Relaxed surfaces of ZnTiO3 (R-3)

Miller indices refer to the conventional cell with roughly a = 5.1 Å, c = 14.1 Å. A slab's termination, or an adsorbate's site, needn't be the most stable one. Unless it was free, the lattice is the bulk crystal's, which may come from another functional.

A (0001) slab with Zn2O8 beyond the crystal's formula (O32Ti8Zn10), relaxed in r2SCAN+rVV10:
50
Lattice="5.0615 0 0 0 8.7668 0 0 0 26.3215" pbc="T T F"
O 3.573 3.738 6.884
O 2.365 5.741 6.87
O 2.776 6.956 7.165
O 4.82 3.471 7.272
Zn 2.455 4.422 8.351
Zn 5.008 2.863 9.124
Zn 2.555 7.386 9.056
O 0.994 4.47 9.727
O 3.393 5.68 9.736
O 3.474 0.129 9.779
O 0.864 1.345 9.794
O 3.176 3.012 9.765
O 0.742 7.342 9.769
Ti 2.513 1.45 10.618
Ti 0.007 5.88 10.556
Ti 5.05 0.017 11.031
Ti 2.541 4.38 11.198
O 4.091 1.369 11.949
O 4.227 4.525 11.943
O 4.35 7.233 11.896
O 1.652 0.171 11.95
O 1.834 2.872 12.005
O 1.553 5.763 11.951
Zn 5.055 2.894 12.816
Zn 2.534 7.336 12.762
Zn 0.007 5.872 13.506
Zn 2.527 1.431 13.56
O 3.228 5.895 14.316
O 0.712 1.534 14.426
O 3.508 3.004 14.37
O 0.835 4.242 14.378
O 0.971 7.398 14.372
O 3.409 8.596 14.371
Ti 2.52 4.387 15.124
Ti 0.011 8.749 15.291
Ti 2.548 7.316 15.703
Ti 5.055 2.887 15.765
O 4.197 7.422 16.528
O 1.587 8.637 16.542
O 4.319 1.425 16.552
O 1.668 3.087 16.586
O 4.067 4.297 16.595
O 1.886 5.755 16.556
Zn 0.053 5.904 17.197
Zn 2.506 1.381 17.266
Zn 2.606 4.345 17.97
O 0.241 5.296 19.05
O 2.286 1.811 19.156
O 1.488 5.029 19.437
O 2.697 3.026 19.451
